Relaxed structures from a DFT study of C on As's site at the coherent twin boundary on (111) in GaAs (F-43m); a rotation twin

They can include metastable forms, forms that only their symmetry keeps from distorting, and reference structures, such as a clean host or a free molecule. Many lattices were held, and may come from another functional. Learned potentials proposed many of the starting structures, and made any amorphous part.

A periodic cell with the fault and a point defect at one site (119 As, 1 C and 120 Ga atoms, charge -1), relaxed in r2SCAN:
240
Lattice="12.0318 -6.9465 0 0 13.8931 0 0 0 32.7749" pbc="T T T"
Ga 10.018 -3.495 0.004
Ga 3.997 0.019 0.004
Ga 8.022 0.001 -0.003
Ga 2.015 3.452 0.004
Ga 10.05 3.477 0.004
Ga 4.011 6.947 -0.003
Ga 8.036 6.966 0.004
Ga 1.982 10.423 0.004
Ga 0 0 0.392
As 10.083 -3.55 2.449
As 6.008 -3.468 2.44
C 0 0 2.44
As 3.916 -0.009 2.449
As 8.022 0.001 2.448
As 1.95 3.396 2.449
As 6.025 3.479 2.44
As 10.066 3.561 2.449
As 0.001 6.937 2.44
As 4.011 6.947 2.448
As 8.117 6.937 2.449
As 1.967 10.508 2.449
Ga 1.677 -0.967 3.118
Ga 0.001 1.936 3.118
Ga 10.356 5.979 3.118
Ga 8.029 -4.634 3.225
Ga 10.039 -1.21 3.239
Ga 5.965 -1.14 3.239
Ga 4.005 2.312 3.225
Ga 8.063 2.353 3.239
Ga 1.995 5.736 3.239
Ga 6.069 5.806 3.239
Ga 0.001 9.27 3.225
Ga 3.971 9.299 3.239
As 1.966 -1.134 5.616
As 0.001 2.269 5.617
As 10.068 5.812 5.617
As 8.032 -4.636 5.691
As 6.01 -1.152 5.695
As 10.027 -1.166 5.696
As 4.002 2.31 5.691
As 8.031 2.32 5.695
As 2.007 5.78 5.696
As 6.024 5.795 5.695
As 0.001 9.274 5.691
As 4.004 9.266 5.695
Ga 10.049 -5.8 6.512
Ga 3.973 -2.292 6.466
Ga 8.016 -2.324 6.508
Ga 1.986 1.147 6.512
Ga 6.013 1.169 6.508
Ga 10.039 1.157 6.508
Ga 0.002 4.586 6.466
Ga 4.019 4.623 6.508
Ga 8.062 4.655 6.466
Ga 1.996 8.104 6.508
Ga 6.022 8.115 6.508
Ga 0.002 11.602 6.513
As 10.028 -5.789 8.99
As 3.997 -2.306 8.957
As 8.017 -2.315 8.985
As 2.006 1.158 8.99
As 6.019 1.163 8.985
As 10.03 1.154 8.985
As 0.001 4.614 8.957
As 4.017 4.631 8.985
As 8.037 4.64 8.957
As 2.004 8.1 8.985
As 6.015 8.109 8.985
As 0.001 11.578 8.99
Ga 8.022 -4.631 9.806
Ga 2.003 -1.156 9.809
Ga 6.006 -1.157 9.794
Ga 10.032 -1.167 9.794
Ga 0.001 2.312 9.809
Ga 4.011 2.316 9.806
Ga 8.027 2.325 9.794
Ga 2.001 5.78 9.794
Ga 6.027 5.789 9.794
Ga 10.03 5.791 9.809
Ga 0.001 9.262 9.806
Ga 4.006 9.271 9.794
As 8.022 -4.63 12.267
As 2.007 -1.157 12.269
As 6.013 -1.158 12.258
As 10.03 -1.161 12.258
As 0.001 2.316 12.269
As 4.012 2.316 12.267
As 8.024 2.32 12.258
As 2.004 5.786 12.258
As 6.021 5.789 12.258
As 10.028 5.789 12.27
As 0.001 9.262 12.267
As 4.01 9.266 12.258
Ga 6.015 -3.472 13.083
Ga 10.027 -3.473 13.087
Ga 0.001 0 13.088
Ga 4.012 0 13.087
Ga 8.022 0 13.073
Ga 2.006 3.474 13.087
Ga 6.018 3.474 13.083
Ga 10.027 3.473 13.087
Ga 0.001 6.945 13.083
Ga 4.011 6.947 13.073
Ga 8.022 6.947 13.087
Ga 2.006 10.42 13.087
As 6.016 -3.472 15.546
As 10.027 -3.472 15.549
As 0.001 0 15.549
As 4.012 0 15.549
As 8.022 0 15.539
As 2.006 3.474 15.549
As 6.017 3.474 15.546
As 10.027 3.473 15.549
As 0.001 6.946 15.546
As 4.011 6.947 15.539
As 8.021 6.947 15.549
As 2.006 10.419 15.549
Ga 10.026 -5.788 16.371
Ga 4.011 -2.315 16.37
Ga 8.021 -2.314 16.368
Ga 2.006 1.158 16.371
Ga 6.018 1.158 16.368
Ga 10.026 1.156 16.368
Ga 0 4.631 16.371
Ga 4.012 4.633 16.368
Ga 8.021 4.631 16.37
Ga 2.007 8.103 16.368
Ga 6.014 8.104 16.368
Ga 0 11.577 16.371
As 10.027 -5.789 18.83
As 4.011 -2.316 18.83
As 8.021 -2.314 18.829
As 2.005 1.158 18.83
As 6.017 1.158 18.829
As 10.026 1.157 18.829
As 0 4.631 18.83
As 4.011 4.632 18.829
As 8.021 4.631 18.83
As 2.006 8.103 18.829
As 6.015 8.104 18.829
As 0 11.578 18.83
Ga 8.02 -4.631 19.652
Ga 2.005 -1.158 19.654
Ga 6.015 -1.158 19.655
Ga 10.026 -1.158 19.655
Ga 0 2.316 19.654
Ga 4.011 2.316 19.652
Ga 8.021 2.316 19.655
Ga 2.005 5.788 19.655
Ga 6.016 5.789 19.655
Ga 10.026 5.788 19.654
Ga 0 9.261 19.652
Ga 4.01 9.262 19.655
As 8.021 -4.631 22.108
As 2.005 -1.158 22.11
As 6.015 -1.159 22.112
As 10.027 -1.158 22.112
As 0 2.316 22.11
As 4.01 2.315 22.108
As 8.02 2.317 22.112
As 2.003 5.789 22.112
As 6.016 5.787 22.112
As 10.026 5.789 22.11
As 0 9.262 22.109
As 4.011 9.263 22.112
Ga 6.018 -3.475 22.946
Ga 10.026 -3.475 22.942
Ga -0.001 0 22.94
Ga 4.009 0 22.942
Ga 8.02 0 22.939
Ga 2.005 3.472 22.942
Ga 6.012 3.471 22.946
Ga 10.027 3.473 22.942
Ga -0.001 6.95 22.946
Ga 4.01 6.946 22.939
Ga 8.021 6.947 22.942
Ga 2.003 10.42 22.942
As 6.023 -3.478 25.416
As 10.028 -3.474 25.411
As 0 0 25.408
As 4.008 -0.001 25.411
As 8.021 0 25.407
As 2.003 3.472 25.411
As 6.008 3.469 25.416
As 10.026 3.475 25.411
As 4.01 6.947 25.407
As 8.023 6.945 25.411
As 0 6.956 25.416
As 2.005 10.422 25.411
Ga 2.003 -1.156 26.241
Ga 6.016 -1.159 26.235
Ga 10.028 -1.156 26.235
Ga 0 2.313 26.241
Ga 8.02 2.316 26.235
Ga 2.004 5.79 26.235
Ga 6.015 5.788 26.235
Ga 10.029 5.791 26.241
Ga 4.012 9.263 26.235
Ga 8.031 -4.637 26.253
Ga 4.001 2.31 26.253
Ga 0 9.274 26.253
As 8.042 -4.643 28.711
As 2.002 -1.156 28.693
As 6.016 -1.16 28.684
As 10.028 -1.156 28.684
As 0 2.312 28.693
As 3.989 2.303 28.711
As 8.019 2.317 28.684
As 2.003 5.79 28.684
As 6.015 5.787 28.684
As 10.029 5.791 28.693
As -0.001 9.287 28.711
As 4.012 9.263 28.684
Ga 4.008 -2.314 29.512
Ga 8.023 -2.317 29.507
Ga 6.013 1.157 29.507
Ga 10.027 1.161 29.507
Ga 0 4.629 29.512
Ga 4.008 4.629 29.507
Ga 8.023 4.632 29.512
Ga 2.004 8.108 29.507
Ga 6.018 8.104 29.507
Ga 10.054 -5.804 29.562
Ga 1.978 1.142 29.562
Ga 0 11.609 29.562
As 10.086 -5.823 32.023
As 3.997 -2.307 31.959
As 8.022 -2.317 31.956
As 1.946 1.124 32.024
As 6.014 1.158 31.956
As 10.028 1.159 31.956
As 0 4.616 31.959
As 4.01 4.63 31.956
As 8.034 4.639 31.959
As 2.005 8.106 31.956
As 6.018 8.105 31.956
As 0 11.647 32.024
Ga 6.005 -3.466 32.762
Ga 6.027 3.48 32.762
Ga 0.001 6.934 32.762

A periodic cell with the fault and a point defect at one site (119 As, 1 C and 120 Ga atoms, charge -1), relaxed in r2SCAN:
240
Lattice="12.0318 -6.9465 0 0 13.8931 0 0 0 32.7749" pbc="T T T"
As 6.017 -3.472 2.45
As 10.027 -3.472 2.449
As 0 0.001 2.449
As 4.011 0.001 2.449
As 2.005 3.475 2.449
As 6.015 3.474 2.45
As 10.026 3.475 2.449
As 0 6.949 2.45
As 8.021 6.948 2.449
As 2.006 10.421 2.449
As 8.021 0.002 2.456
As 4.011 6.948 2.456
Ga 8.023 -4.63 3.276
Ga 2.006 -1.156 3.274
Ga 6.014 -1.158 3.278
Ga 10.029 -1.157 3.278
Ga 0 2.317 3.274
Ga 4.01 2.316 3.276
Ga 8.021 2.32 3.278
Ga 2.004 5.789 3.278
Ga 6.018 5.789 3.278
Ga 10.027 5.79 3.274
Ga 0 9.265 3.276
Ga 4.011 9.266 3.278
As 8.024 -4.631 5.729
As 2.004 -1.155 5.728
As 6.011 -1.158 5.733
As 10.031 -1.159 5.733
As 0 2.315 5.728
As 4.008 2.316 5.729
As 8.022 2.322 5.733
As 2.001 5.787 5.733
As 6.021 5.788 5.733
As 10.028 5.791 5.728
As 0 9.266 5.729
As 4.01 9.269 5.733
Ga 10.03 -5.789 6.564
Ga 4.003 -2.309 6.576
Ga 8.021 -2.314 6.558
Ga 2.003 1.158 6.564
Ga 6.017 1.16 6.558
Ga 10.027 1.159 6.558
Ga 0.001 4.623 6.576
Ga 4.012 4.633 6.558
Ga 8.03 4.638 6.576
Ga 2.006 8.106 6.558
Ga 6.016 8.107 6.558
Ga 0.001 11.583 6.564
As 10.029 -5.789 9.031
As 3.989 -2.302 9.048
As 8.019 -2.316 9.022
As 2.002 1.157 9.03
As 6.016 1.162 9.022
As 10.029 1.158 9.022
As 0 4.608 9.048
As 4.013 4.631 9.022
As 8.043 4.645 9.049
As 2.003 8.104 9.022
As 6.016 8.108 9.022
As 0 11.582 9.03
Ga 6.013 -1.156 9.848
Ga 10.027 -1.16 9.848
Ga 8.023 2.318 9.848
Ga 2.004 5.787 9.848
Ga 6.018 5.791 9.848
Ga 4.008 9.265 9.848
Ga 8.023 -4.631 9.853
Ga 1.978 -1.141 9.901
Ga 0 2.285 9.901
Ga 4.008 2.315 9.853
Ga 10.054 5.805 9.901
Ga 0 9.265 9.853
As 8.035 -4.638 12.298
As 6.015 -1.157 12.295
As 10.027 -1.158 12.295
As 3.998 2.308 12.298
As 8.022 2.317 12.295
As 2.005 5.788 12.295
As 6.018 5.789 12.295
As 0 9.278 12.298
As 4.01 9.263 12.295
As 1.946 -1.123 12.362
As 0 2.247 12.362
As 10.086 5.824 12.362
Ga 6.027 -3.479 13.1
Ga 10.05 -3.476 13.118
Ga 3.996 -0.019 13.117
Ga 8.021 0 13.111
Ga 1.982 3.47 13.117
Ga 6.005 3.467 13.1
Ga 10.017 3.495 13.118
Ga 4.011 6.946 13.111
Ga 8.036 6.928 13.118
Ga 0 6.959 13.1
Ga 2.015 10.442 13.118
Ga 0 0 13.504
As 10.066 -3.561 15.562
As 6.025 -3.479 15.553
C 0 -0.001 15.552
As 3.915 0.009 15.562
As 8.021 0 15.563
As 1.966 3.385 15.562
As 6.007 3.468 15.553
As 10.083 3.55 15.562
As 4.011 6.946 15.563
As 0 6.956 15.553
As 8.117 6.955 15.562
As 1.95 10.496 15.562
Ga 10.355 -5.98 16.231
Ga 1.676 0.967 16.23
Ga 0 11.956 16.231
Ga 4.004 -2.313 16.339
Ga 0 4.623 16.339
Ga 8.027 4.634 16.339
Ga 8.061 -2.353 16.353
Ga 5.963 1.14 16.354
Ga 10.038 1.21 16.353
Ga 3.97 4.593 16.353
Ga 6.068 8.087 16.353
Ga 1.994 8.156 16.353
As 10.067 -5.813 18.73
As 1.965 1.133 18.729
As 0 11.623 18.73
As 4.001 -2.312 18.807
As 8.029 -2.321 18.811
As 6.008 1.152 18.811
As 10.026 1.165 18.811
As 0 4.619 18.807
As 4.003 4.625 18.811
As 8.03 4.635 18.807
As 2.006 8.112 18.811
As 6.024 8.098 18.811
Ga 6.012 -1.168 19.618
Ga 10.036 -1.158 19.618
Ga 0 2.29 19.62
Ga 3.97 2.291 19.576
Ga 8.015 2.321 19.618
Ga 1.996 5.788 19.618
Ga 6.019 5.779 19.618
Ga 10.047 5.799 19.62
Ga 8.061 9.238 19.576
Ga 0 9.306 19.576
Ga 4.016 9.268 19.618
Ga 1.984 12.746 19.62
As 8.036 -4.641 22.053
As 6.017 -1.161 22.08
As 10.028 -1.157 22.08
As 0 2.312 22.082
As 3.995 2.305 22.053
As 8.018 2.314 22.081
As 2.004 5.789 22.08
As 6.015 5.785 22.08
As 10.028 5.788 22.082
As 0 9.278 22.053
As 4.013 9.261 22.08
As 2.004 12.735 22.082
Ga 10.028 -3.477 22.901
Ga 4.007 -0.002 22.901
Ga 8.021 -0.002 22.902
Ga 2.003 3.47 22.901
Ga 6.003 3.464 22.889
Ga 10.027 3.474 22.901
Ga 4.01 6.945 22.902
Ga 8.023 6.944 22.901
Ga 0 6.959 22.889
Ga 2.004 10.421 22.901
Ga 6.028 10.411 22.889
Ga 0 13.891 22.909
As 6.021 -3.477 25.371
As 10.026 -3.474 25.379
As 0 -0.001 25.384
As 4.011 -0.001 25.379
As 8.021 -0.001 25.379
As 2.006 3.473 25.379
As 6.011 3.47 25.371
As 10.027 3.472 25.379
As 4.011 6.946 25.379
As 8.021 6.946 25.379
As 0 6.951 25.371
As 2.005 10.418 25.379
Ga 8.023 -4.632 26.203
Ga 2.007 -1.159 26.202
Ga 6.017 -1.161 26.198
Ga 10.029 -1.156 26.198
Ga 0 2.316 26.202
Ga 4.01 2.314 26.203
Ga 8.019 2.316 26.198
Ga 2.004 5.79 26.198
Ga 6.016 5.785 26.198
Ga 10.026 5.788 26.202
Ga 0 9.262 26.203
Ga 4.014 9.262 26.198
As 8.021 -4.631 28.663
As 2.006 -1.158 28.662
As 6.016 -1.16 28.659
As 10.028 -1.157 28.659
As 0 2.316 28.662
As 4.011 2.315 28.663
As 8.02 2.316 28.659
As 2.004 5.789 28.659
As 6.016 5.787 28.659
As 10.026 5.788 28.662
As 0 9.262 28.663
As 4.012 9.262 28.659
Ga 10.027 -5.789 29.483
Ga 4.012 -2.316 29.483
Ga 8.023 -2.314 29.483
Ga 2.006 1.158 29.483
Ga 6.017 1.156 29.482
Ga 10.025 1.158 29.483
Ga 0.001 4.632 29.483
Ga 4.01 4.632 29.482
Ga 8.021 4.631 29.483
Ga 2.007 8.105 29.483
Ga 6.016 8.103 29.483
Ga 0 11.578 29.483
As 10.027 -5.788 31.943
As 4.012 -2.315 31.943
As 8.022 -2.314 31.943
As 2.006 1.159 31.943
As 6.017 1.158 31.943
As 10.026 1.158 31.943
As 0 4.633 31.943
As 4.011 4.633 31.943
As 8.021 4.631 31.943
As 2.007 8.105 31.943
As 6.016 8.104 31.943
As 0 11.578 31.943
Ga 6.017 -3.473 32.767
Ga 10.027 -3.472 32.767
Ga 0.001 0.001 32.767
Ga 4.012 0.001 32.767
Ga 8.022 0.001 32.771
Ga 2.006 3.475 32.767
Ga 6.016 3.474 32.767
Ga 10.027 3.474 32.767
Ga 0.001 6.948 32.767
Ga 4.011 6.947 32.771
Ga 8.022 6.947 32.767
Ga 2.006 10.421 32.767
